Relaxed structures from a DFT study of Au substituting for Si at the Σ5 (001) twist grain boundary in diamond-cubic Si

They can include metastable forms and reference structures, such as a clean host or a free molecule. Learned potentials proposed many of the starting structures, and made any amorphous part.

A periodic cell (AuSi251, net moment 1 μB), relaxed in r2SCAN:
252
Lattice="8.6081 8.6081 0 -8.6081 8.6081 0 1.5371 -4.3035 33.903" pbc="T T T"
Si 1.138 3.508 0.173
Si 1.136 12.119 0.173
Si -6.323 10.153 0.411
Si 2.284 10.156 0.412
Si -2.653 10.704 0.68
Si 5.954 10.707 0.684
Si -1.786 5.951 0.903
Si -1.788 14.56 0.905
Si -3.622 7.383 1.298
Si 4.985 7.385 1.298
Si -7.924 8.687 1.3
Si 0.682 8.691 1.296
Si -5.456 5.947 1.693
Si 3.153 5.947 1.688
Si -4.587 10.7 1.911
Si 4.02 10.702 1.915
Si -0.917 1.545 2.183
Si -0.919 10.157 2.182
Si 0.234 3.505 2.421
Si 0.229 12.12 2.419
Si -6.951 7.278 2.92
Si 1.655 7.277 2.909
Si 3.6 4.056 3.046
Si -1.329 5.173 3.034
Si -1.332 13.79 3.04
Si -3.736 8.897 3.129
Si 4.87 8.897 3.131
Si 3.594 12.664 3.052
Si 1.77 3.24 4.241
Si 1.757 11.849 4.242
Si -3.246 4.708 4.349
Si -1.886 9.734 4.271
Si 6.724 9.732 4.273
Si 5.358 4.71 4.354
Si 0.044 6.44 4.365
Si 3.211 8.102 4.445
Si 0.043 15.052 4.376
Si -5.39 8.102 4.452
Si -6.143 9.979 5.628
Si 2.452 9.976 5.619
Si -2.558 2.928 5.675
Si -4.294 6.404 5.68
Si 4.303 6.408 5.68
Si -0.88 8.152 5.662
Si 7.728 8.158 5.677
Si -2.563 11.535 5.678
Si 0.884 4.762 5.761
Si 0.871 13.366 5.771
Si 0.815 0.471 7.046
Si -0.857 3.826 7.047
Si -2.605 7.316 7.03
Si 5.99 7.312 7.03
Si 0.806 9.064 7.039
Si 4.247 10.746 6.985
Si -4.353 10.751 7.008
Si -5.986 5.562 7.081
Si 2.615 5.571 7.093
Si -0.872 12.425 7.062
Si 3.427 3.842 8.425
Si -1.738 5.578 8.36
Si 6.837 5.569 8.368
Si -6.868 7.326 8.37
Si 1.726 7.331 8.393
Si -3.482 9.028 8.386
Si 5.104 9.03 8.371
Si 3.432 12.436 8.409
Si -0.039 2.141 8.465
Si -0.05 10.719 8.461
Si -3.449 4.725 9.716
Si -0.023 6.454 9.727
Si -0.015 15.041 9.675
Si -1.803 1.262 9.764
Si 1.704 3.011 9.796
Si 5.13 4.732 9.767
Si -5.167 8.164 9.776
Si 3.435 8.166 9.791
Si -1.791 9.86 9.811
Si 1.711 11.57 9.763
Si 0.815 13.316 11.044
Si 2.551 1.267 11.129
Si -2.653 3.016 11.087
Si 0.825 4.761 11.127
Si -4.28 6.417 11.114
Si 7.725 8.117 11.068
Si -2.674 11.613 11.121
Si 4.31 6.446 11.169
Si -0.886 8.121 11.168
Si 2.567 9.876 11.155
Si 0.796 0.408 12.421
Si -0.915 3.826 12.42
Si -6.091 5.607 12.352
Si -0.91 12.436 12.407
Si 4.217 2.168 12.515
Si 2.525 5.665 12.505
Si 6.111 7.227 12.528
Si 0.831 9.044 12.521
Si 4.271 10.788 12.499
Si -2.562 7.204 12.576
Si 5.39 9.101 13.729
Si -0.04 2.132 13.789
Si 3.246 3.904 13.846
Au -6.769 7.373 13.839
Si -3.452 9.017 13.784
Si -0.128 10.743 13.822
Si 3.202 12.504 13.791
Si 6.884 5.404 13.925
Si 1.869 7.477 13.912
Si -1.811 5.343 13.954
Si 3.729 8.318 15.05
Si -3.657 4.543 15.143
Si 5.042 4.568 15.127
Si 1.293 12.036 15.128
Si 1.325 3.404 15.152
Si -1.648 1.326 15.264
Si -5.047 8.253 15.308
Si -1.767 9.857 15.255
Si -0.075 13.881 15.684
Si -0.243 5.084 15.767
Si 0.911 7.049 16.005
Si 1.123 -1.366 16.162
Si 4.604 6.527 16.276
Si -4 6.47 16.384
Si -3.156 2.654 16.493
Si 5.464 2.675 16.502
Si -0.646 -0.02 16.933
Si -0.687 8.527 16.892
Si 3.615 9.837 16.884
Si 3.642 1.268 17.02
Si 1.791 2.687 17.317
Si 1.787 11.29 17.274
Si 2.664 6.526 17.506
Si -5.876 6.512 17.694
Si -2.243 7.053 17.832
Si 6.351 7.096 17.774
Si -1.107 5.084 18.035
Si 7.565 5.17 17.97
Si 0.309 9.943 18.504
Si 0.313 1.365 18.567
Si -2.685 3.423 18.638
Si 5.99 3.479 18.606
Si 2.258 4.573 18.662
Si 3.518 8.331 18.721
Si 2.235 13.125 18.713
Si -5.036 8.354 18.844
Si 4.045 3.918 19.935
Si 0.423 5.368 19.86
Si -3.187 7.484 19.933
Si 5.375 7.501 19.867
Si 0.41 13.997 19.864
Si -1.311 2.185 20.003
Si -4.587 3.88 19.984
Si 1.87 9.12 20.049
Si -1.291 10.792 19.964
Si 1.873 0.53 20.103
Si 1.122 -1.361 21.25
Si 1.117 7.248 21.227
Si 2.987 2.231 21.304
Si -3.903 5.672 21.304
Si 4.707 5.692 21.278
Si -2.206 9.091 21.297
Si 6.375 9.068 21.283
Si 2.969 10.798 21.312
Si -0.461 3.856 21.394
Si -0.468 12.464 21.379
Si -0.54 -0.46 22.645
Si -5.699 6.468 22.623
Si 2.907 6.47 22.607
Si -0.52 8.16 22.649
Si 4.663 1.308 22.664
Si 1.287 3.052 22.715
Si -2.21 4.774 22.678
Si 6.39 4.776 22.662
Si 4.656 9.898 22.67
Si 1.279 11.656 22.709
Si 0.376 1.279 23.988
Si -3.095 3.034 24.014
Si 5.512 3.044 24.015
Si -1.374 6.48 24.044
Si 7.23 6.468 24.043
Si -4.837 8.189 23.999
Si 3.767 8.178 24.004
Si 0.379 9.894 23.999
Si -6.504 4.77 24.052
Si 2.104 4.78 24.051
Si -1.355 2.159 25.35
Si 2.068 0.44 25.388
Si -4.794 3.886 25.41
Si 3.811 3.89 25.412
Si 0.356 5.62 25.379
Si 8.964 5.614 25.378
Si -3.117 7.327 25.364
Si 5.49 7.317 25.366
Si 2.071 9.05 25.394
Si -1.358 10.772 25.352
Si 1.208 -1.289 26.735
Si -2.248 0.437 26.705
Si -0.504 3.888 26.723
Si 8.104 3.887 26.727
Si 1.206 7.322 26.739
Si -2.25 9.051 26.707
Si 2.92 2.167 26.764
Si -3.928 5.614 26.752
Si 4.679 5.612 26.759
Si 2.925 10.774 26.768
Si -0.54 -0.448 28.062
Si 4.657 1.289 28.105
Si 1.189 3.049 28.122
Si -2.205 4.749 28.113
Si 6.403 4.748 28.118
Si -5.671 6.463 28.074
Si 2.936 6.464 28.077
Si -0.542 8.163 28.065
Si 4.661 9.895 28.105
Si 1.191 11.656 28.123
Si 0.281 1.281 29.397
Si 0.281 9.89 29.4
Si 3.773 -0.447 29.45
Si -3.095 3.027 29.451
Si 5.511 3.026 29.454
Si -6.512 4.785 29.474
Si 2.094 4.784 29.475
Si -1.344 6.464 29.497
Si 7.265 6.464 29.499
Si 3.775 8.161 29.452
Si 2.019 0.476 30.73
Si 2.02 9.085 30.731
Si -1.408 2.117 30.807
Si 7.199 2.118 30.809
Si -4.819 3.861 30.831
Si 3.788 3.862 30.832
Si -3.141 7.247 30.82
Si 5.467 7.248 30.821
Si 0.441 -2.921 30.881
Si 0.44 5.688 30.881
Si -0.317 3.809 32.047
Si 8.292 3.81 32.05
Si -2.453 0.419 32.144
Si 2.858 2.15 32.13
Si -2.452 9.026 32.143
Si 2.858 10.759 32.13
Si -3.815 5.439 32.224
Si 4.793 5.441 32.225
Si 1.142 -1.051 32.256
Si 1.141 7.557 32.256
Si -0.693 -0.241 33.449
Si -1.97 4.596 33.371
Si 6.638 4.6 33.372
Si -0.694 8.367 33.449
Si 4.234 0.877 33.456
Si 4.234 9.487 33.458
Si 1.243 2.983 33.581
Si 1.244 11.59 33.583

A periodic cell (AuSi251, net moment 1 μB), relaxed in r2SCAN:
252
Lattice="8.6081 8.6081 0 -8.6081 8.6081 0 1.5371 -4.3035 33.903" pbc="T T T"
Si 1.146 3.508 0.179
Si 1.145 12.12 0.179
Si -6.316 10.153 0.417
Si 2.293 10.156 0.418
Si -2.647 10.706 0.689
Si 5.963 10.707 0.693
Si -1.777 5.951 0.91
Si -1.779 14.56 0.913
Si -3.615 7.383 1.304
Si 4.993 7.385 1.305
Si -7.916 8.686 1.307
Si 0.69 8.69 1.305
Si -5.447 5.945 1.7
Si 3.161 5.946 1.697
Si -4.581 10.699 1.92
Si 4.027 10.699 1.923
Si -0.91 1.542 2.194
Si -0.912 10.156 2.19
Si 0.242 3.502 2.429
Si 0.238 12.118 2.427
Si -6.944 7.275 2.927
Si 1.663 7.276 2.92
Si -1.322 5.171 3.042
Si -1.325 13.786 3.049
Si 3.604 4.053 3.057
Si -3.729 8.895 3.137
Si 4.879 8.894 3.141
Si 3.603 12.661 3.062
Si 1.774 3.235 4.254
Si -1.878 9.729 4.279
Si 6.733 9.725 4.286
Si 1.766 11.844 4.251
Si -3.237 4.702 4.36
Si 5.365 4.702 4.364
Si 0.052 6.435 4.375
Si 0.052 15.046 4.386
Si -5.381 8.097 4.461
Si 3.221 8.097 4.457
Si -6.136 9.97 5.639
Si 2.46 9.971 5.631
Si -2.55 2.922 5.689
Si -4.287 6.397 5.69
Si 4.311 6.399 5.692
Si -0.874 8.145 5.672
Si 7.735 8.148 5.691
Si -2.556 11.527 5.689
Si 0.886 4.756 5.776
Si 0.879 13.36 5.782
Si -2.6 7.307 7.042
Si 5.999 7.297 7.047
Si 0.813 9.055 7.048
Si -4.345 10.738 7.021
Si 4.256 10.739 7
Si 0.823 0.461 7.061
Si -0.854 3.82 7.069
Si -5.979 5.554 7.093
Si 2.622 5.56 7.106
Si -0.865 12.417 7.073
Si 3.436 3.829 8.437
Si -1.741 5.573 8.381
Si 6.843 5.551 8.392
Si -6.861 7.315 8.386
Si 1.733 7.321 8.402
Si -3.479 9.013 8.403
Si 5.112 9.018 8.381
Si 3.438 12.43 8.425
Si -0.027 2.132 8.481
Si -0.046 10.708 8.47
Si -3.455 4.725 9.748
Si -0.015 6.442 9.738
Si -0.007 15.031 9.694
Si -1.797 1.254 9.772
Si 1.722 2.996 9.813
Si 5.135 4.705 9.792
Si -5.164 8.15 9.802
Si 3.444 8.151 9.8
Si -1.784 9.845 9.823
Si 1.715 11.557 9.77
Si -2.642 3.009 11.098
Si 0.843 4.751 11.132
Si 7.722 8.111 11.079
Si 0.803 13.29 11.057
Si 2.566 1.256 11.156
Si -4.288 6.415 11.163
Si 4.317 6.43 11.181
Si -0.879 8.108 11.176
Si 2.574 9.863 11.159
Si -2.68 11.574 11.151
Si 0.792 0.408 12.449
Si -0.887 3.8 12.422
Si -6.099 5.533 12.404
Si -0.917 12.412 12.422
Si 2.539 5.644 12.52
Si 6.116 7.215 12.54
Si 0.842 9.026 12.526
Si 4.279 10.772 12.503
Si 4.226 2.11 12.58
Si -2.541 7.188 12.606
Si -6.816 7.336 13.668
Si 5.394 9.093 13.732
Si -0.024 2.135 13.822
Si -0.11 10.726 13.825
Si 3.232 12.461 13.836
Si 3.252 3.88 13.863
Si -1.771 5.325 13.944
Si 6.871 5.382 13.935
Si 1.884 7.465 13.919
Si -3.397 8.963 13.885
Si -3.613 4.551 15.144
Si 5.039 4.562 15.139
Si 3.738 8.315 15.059
Si 1.299 12.016 15.138
Si 1.343 3.404 15.183
Au -5.297 8.377 15.171
Si -1.657 1.334 15.264
Si -1.728 9.877 15.294
Si -0.122 13.821 15.71
Si -0.224 5.089 15.772
Si 1.039 -1.386 15.976
Si 0.927 7.055 16.013
Si -3.93 6.524 16.304
Si 4.607 6.523 16.285
Si -3.145 2.662 16.503
Si 5.501 2.704 16.528
Si -0.651 -0.033 16.894
Si -0.646 8.547 16.913
Si 3.628 9.843 16.885
Si 3.678 1.327 17.011
Si 1.827 2.713 17.347
Si 1.803 11.295 17.281
Si 2.672 6.538 17.518
Si -5.871 6.592 17.525
Si -2.23 7.082 17.817
Si 6.358 7.1 17.77
Si -1.106 5.103 18.028
Si 7.562 5.172 17.995
Si 0.336 1.351 18.536
Si 0.328 9.962 18.527
Si -2.667 3.434 18.64
Si 5.994 3.501 18.632
Si 2.283 13.193 18.617
Si 2.246 4.602 18.684
Si 3.531 8.343 18.725
Si -5.037 8.381 18.787
Si 0.461 14.02 19.836
Si -4.584 3.918 19.95
Si 4.041 3.932 19.943
Si 0.413 5.401 19.868
Si -3.204 7.503 19.907
Si 5.388 7.51 19.867
Si -1.286 2.179 19.981
Si -1.279 10.81 19.975
Si 1.89 0.53 20.086
Si 1.889 9.136 20.061
Si 1.141 -1.349 21.244
Si 1.124 7.267 21.237
Si 2.993 2.236 21.296
Si -3.893 5.689 21.291
Si 4.717 5.704 21.28
Si -2.207 9.1 21.285
Si 6.389 9.08 21.276
Si 2.981 10.831 21.297
Si -0.452 3.858 21.382
Si -0.428 12.487 21.363
Si -0.525 -0.449 22.638
Si 6.416 4.793 22.648
Si -5.684 6.48 22.62
Si 2.917 6.484 22.608
Si -0.52 8.175 22.647
Si 4.671 1.319 22.659
Si 1.297 3.061 22.708
Si -2.202 4.78 22.665
Si 4.669 9.921 22.655
Si 1.296 11.671 22.71
Si 0.387 1.29 23.985
Si -3.085 3.047 24.011
Si 5.53 3.058 24.002
Si 2.115 4.788 24.047
Si -1.365 6.486 24.036
Si 7.244 6.483 24.04
Si -4.824 8.201 23.997
Si 3.776 8.199 23.995
Si 0.386 9.908 23.995
Si -6.49 4.785 24.052
Si -1.345 2.169 25.347
Si -1.349 10.784 25.35
Si 2.079 0.45 25.386
Si -4.783 3.896 25.411
Si 3.826 3.901 25.403
Si 0.366 5.628 25.375
Si 8.975 5.626 25.378
Si -3.105 7.334 25.362
Si 5.499 7.333 25.359
Si 2.079 9.061 25.39
Si 1.218 -1.279 26.735
Si -2.239 0.448 26.704
Si -0.494 3.897 26.722
Si 8.114 3.899 26.727
Si 1.216 7.331 26.735
Si -2.239 9.059 26.705
Si 2.934 2.177 26.76
Si -3.917 5.623 26.753
Si 4.689 5.624 26.753
Si 2.933 10.784 26.768
Si -0.531 -0.439 28.063
Si 4.667 1.296 28.104
Si 1.201 3.057 28.12
Si -2.195 4.756 28.115
Si 6.411 4.758 28.116
Si -5.661 6.471 28.075
Si 2.945 6.471 28.075
Si -0.531 8.171 28.064
Si 4.669 9.902 28.106
Si 1.199 11.664 28.124
Si 0.291 1.289 29.398
Si 0.291 9.897 29.401
Si 3.783 -0.44 29.452
Si -3.086 3.033 29.454
Si 5.521 3.034 29.453
Si -6.503 4.791 29.477
Si 2.105 4.791 29.476
Si -1.334 6.472 29.499
Si 7.274 6.472 29.5
Si 3.783 8.168 29.453
Si 2.028 0.481 30.733
Si 2.028 9.089 30.734
Si -1.399 2.123 30.81
Si 7.207 2.124 30.811
Si -4.81 3.865 30.834
Si 3.797 3.866 30.834
Si -3.132 7.253 30.823
Si 5.475 7.253 30.824
Si 0.449 -2.916 30.884
Si 0.449 5.692 30.884
Si -2.443 0.423 32.149
Si 2.867 2.154 32.135
Si -0.308 3.813 32.052
Si 8.3 3.814 32.054
Si -2.443 9.031 32.148
Si 2.867 10.762 32.135
Si -3.806 5.443 32.228
Si 4.802 5.445 32.23
Si 1.15 -1.047 32.26
Si 1.15 7.561 32.26
Si -1.962 4.599 33.377
Si 6.646 4.601 33.379
Si -0.686 -0.241 33.455
Si 4.241 0.879 33.462
Si -0.686 8.369 33.455
Si 4.242 9.489 33.464
Si 1.251 2.985 33.587
Si 1.251 11.592 33.589

A periodic cell (AuSi251, net moment 1 μB), relaxed in r2SCAN:
252
Lattice="8.6081 8.6081 0 -8.6081 8.6081 0 1.5371 -4.3035 33.903" pbc="T T T"
Si 1.142 3.511 0.175
Si 1.143 12.121 0.177
Si -6.317 10.158 0.415
Si 2.291 10.158 0.416
Si -2.648 10.709 0.684
Si 5.961 10.708 0.685
Si -1.78 5.955 0.906
Si -1.78 14.563 0.91
Si -3.614 7.389 1.302
Si 4.995 7.389 1.304
Si -7.918 8.691 1.301
Si 0.688 8.694 1.301
Si -5.446 5.952 1.694
Si 3.161 5.954 1.694
Si -4.581 10.707 1.916
Si 4.028 10.704 1.918
Si -0.908 1.553 2.184
Si -0.91 10.164 2.185
Si 0.244 3.514 2.423
Si 0.243 12.123 2.426
Si -6.939 7.285 2.919
Si 1.669 7.289 2.918
Si -1.315 5.186 3.039
Si -1.316 13.795 3.045
Si 3.611 4.064 3.053
Si -3.725 8.905 3.132
Si 4.886 8.903 3.136
Si 3.611 12.67 3.052
Si 1.778 3.249 4.245
Si 1.779 11.858 4.248
Si -1.875 9.745 4.275
Si 6.74 9.742 4.277
Si -3.23 4.715 4.351
Si 5.374 4.717 4.357
Si 0.057 6.455 4.372
Si 0.06 15.06 4.378
Si -5.377 8.109 4.453
Si 3.229 8.111 4.455
Si -6.123 9.988 5.626
Si 2.482 9.99 5.629
Si -2.536 2.94 5.681
Si -4.275 6.412 5.679
Si 4.328 6.415 5.685
Si -0.862 8.173 5.669
Si 7.753 8.171 5.677
Si -2.542 11.547 5.686
Si 0.893 4.775 5.765
Si 0.896 13.38 5.774
Si 0.841 0.484 7.05
Si -2.587 7.322 7.029
Si 6.019 7.328 7.032
Si 0.828 9.092 7.043
Si -4.334 10.756 7.01
Si 4.28 10.761 7.002
Si -0.843 3.842 7.062
Si -5.963 5.577 7.088
Si 2.634 5.575 7.087
Si -0.847 12.445 7.066
Si 3.445 3.847 8.424
Si -1.728 5.595 8.379
Si 6.873 5.593 8.373
Si -6.839 7.345 8.379
Si 1.748 7.344 8.369
Si -3.463 9.03 8.384
Si 5.146 9.043 8.383
Si 3.463 12.458 8.421
Si -0.004 2.157 8.468
Si -0.013 10.756 8.475
Si 5.151 4.754 9.743
Si 0.02 6.456 9.714
Si 0.02 15.069 9.693
Si -1.752 1.277 9.776
Si 1.738 3.009 9.815
Si -3.441 4.757 9.754
Si -5.142 8.177 9.797
Si 3.444 8.186 9.766
Si -1.761 9.861 9.786
Si 1.748 11.619 9.792
Si -2.618 3.031 11.083
Si 0.861 4.769 11.13
Si 4.306 6.467 11.132
Si -0.832 8.127 11.137
Si 7.775 8.142 11.101
Si 2.591 9.89 11.145
Si -2.646 11.622 11.065
Si 0.864 13.376 11.091
Si 2.59 1.274 11.165
Si -4.268 6.454 11.175
Si -0.897 12.442 12.348
Si -0.882 3.832 12.418
Si 0.85 0.421 12.517
Si 4.29 2.191 12.504
Si -6.057 5.649 12.497
Si 2.559 5.674 12.511
Si 6.092 7.258 12.475
Si 0.861 9.053 12.512
Si 4.303 10.791 12.475
Si -2.48 7.227 12.563
Si -3.254 9.095 13.749
Si 5.39 9.109 13.721
Si -0.029 2.162 13.821
Si 3.309 3.912 13.847
Si 6.895 5.446 13.781
Si -0.074 10.788 13.796
Si 3.262 12.47 13.81
Si -1.765 5.358 13.943
Si -6.764 7.431 13.916
Si 1.886 7.485 13.917
Si -3.601 4.539 15.129
Si 5.12 4.602 15.137
Si -4.919 8.305 15.083
Si 3.74 8.327 15.062
Si 1.358 12.02 15.103
Si 1.359 3.438 15.153
Si -1.655 1.319 15.269
Si -1.676 9.934 15.276
Si -0.226 5.096 15.765
Au -0.484 13.596 15.854
Si 0.84 -1.647 15.981
Si 0.918 7.062 16.009
Si -4.052 6.491 16.282
Si 4.614 6.537 16.295
Si -3.159 2.652 16.498
Si 5.479 2.691 16.527
Si -0.696 -0.101 16.894
Si 3.624 1.24 16.9
Si -0.696 8.523 16.892
Si 3.591 9.854 16.884
Si 1.784 2.666 17.299
Si 1.743 11.303 17.281
Si -5.997 6.474 17.503
Si 2.663 6.509 17.503
Si -2.304 7.052 17.774
Si 6.315 7.081 17.84
Si -1.142 5.097 18.016
Si 7.47 5.144 18.212
Si 0.298 1.312 18.513
Si 0.268 9.943 18.511
Si -2.703 3.423 18.637
Si 5.897 3.455 18.694
Si 2.225 4.555 18.658
Si -5.13 8.299 18.713
Si 3.48 8.332 18.721
Si 2.188 13.152 18.687
Si 0.386 5.367 19.843
Si -3.272 7.47 19.867
Si 5.316 7.517 19.901
Si -1.322 2.154 19.966
Si -4.627 3.889 19.955
Si 3.968 3.891 19.984
Si 1.831 9.121 20.049
Si -1.327 10.771 19.991
Si 0.407 13.984 19.959
Si 1.852 0.495 20.062
Si 1.094 7.236 21.222
Si 1.116 -1.363 21.28
Si 2.939 2.188 21.31
Si -3.931 5.666 21.284
Si 4.676 5.681 21.29
Si -2.259 9.05 21.271
Si 6.356 9.071 21.291
Si 2.944 10.798 21.3
Si -0.481 3.832 21.368
Si -0.475 12.42 21.425
Si -5.705 6.46 22.635
Si 2.88 6.462 22.613
Si -0.56 8.133 22.633
Si -0.559 -0.459 22.654
Si 4.637 1.285 22.66
Si 1.251 3.031 22.714
Si -2.233 4.758 22.654
Si 6.37 4.763 22.667
Si 4.634 9.903 22.666
Si 1.27 11.623 22.738
Si 0.348 1.273 24.003
Si -3.117 3.033 24.013
Si 5.491 3.026 24.01
Si 2.082 4.761 24.047
Si -1.393 6.454 24.036
Si 7.213 6.459 24.044
Si -4.848 8.176 24.012
Si 3.747 8.175 24
Si 0.354 9.86 24.001
Si -6.518 4.758 24.059
Si -1.375 10.758 25.35
Si 2.051 0.433 25.392
Si -1.381 2.156 25.357
Si -4.809 3.881 25.418
Si 3.793 3.877 25.408
Si 0.339 5.604 25.378
Si 8.949 5.607 25.38
Si -3.125 7.313 25.368
Si 5.472 7.313 25.363
Si 2.051 9.031 25.397
Si 1.194 -1.297 26.738
Si -2.267 0.43 26.708
Si -0.519 3.88 26.729
Si 8.091 3.877 26.725
Si 1.195 7.304 26.741
Si -2.259 9.039 26.71
Si 2.907 2.158 26.768
Si -3.939 5.606 26.76
Si 4.665 5.602 26.753
Si 2.908 10.764 26.768
Si -0.553 -0.452 28.064
Si 4.648 1.281 28.106
Si 1.179 3.043 28.125
Si -2.215 4.745 28.121
Si 6.392 4.742 28.114
Si -5.681 6.459 28.078
Si 2.928 6.453 28.078
Si -0.548 8.156 28.067
Si 4.646 9.888 28.108
Si 1.18 11.651 28.124
Si 0.273 1.275 29.4
Si 0.276 9.884 29.402
Si 3.766 -0.452 29.454
Si -3.104 3.02 29.455
Si 5.505 3.02 29.453
Si -6.52 4.779 29.476
Si 2.089 4.777 29.479
Si -1.35 6.46 29.503
Si 7.257 6.458 29.498
Si 3.766 8.153 29.454
Si 2.015 0.475 30.733
Si 2.017 9.082 30.735
Si -1.413 2.115 30.81
Si 7.196 2.116 30.809
Si -4.823 3.86 30.834
Si 3.786 3.858 30.834
Si -3.145 7.247 30.825
Si 5.463 7.245 30.823
Si 0.436 -2.922 30.882
Si 0.437 5.687 30.885
Si -0.317 3.807 32.05
Si -2.452 0.416 32.146
Si 2.858 2.148 32.132
Si 8.291 3.807 32.05
Si -2.452 9.026 32.147
Si 2.858 10.757 32.133
Si -3.815 5.439 32.228
Si 4.794 5.438 32.228
Si 1.142 -1.053 32.259
Si 1.142 7.556 32.262
Si -1.967 4.601 33.374
Si 6.642 4.601 33.375
Si -0.691 -0.239 33.452
Si 4.237 0.881 33.461
Si -0.691 8.371 33.453
Si 4.237 9.489 33.461
Si 1.247 2.987 33.584
Si 1.247 11.593 33.585
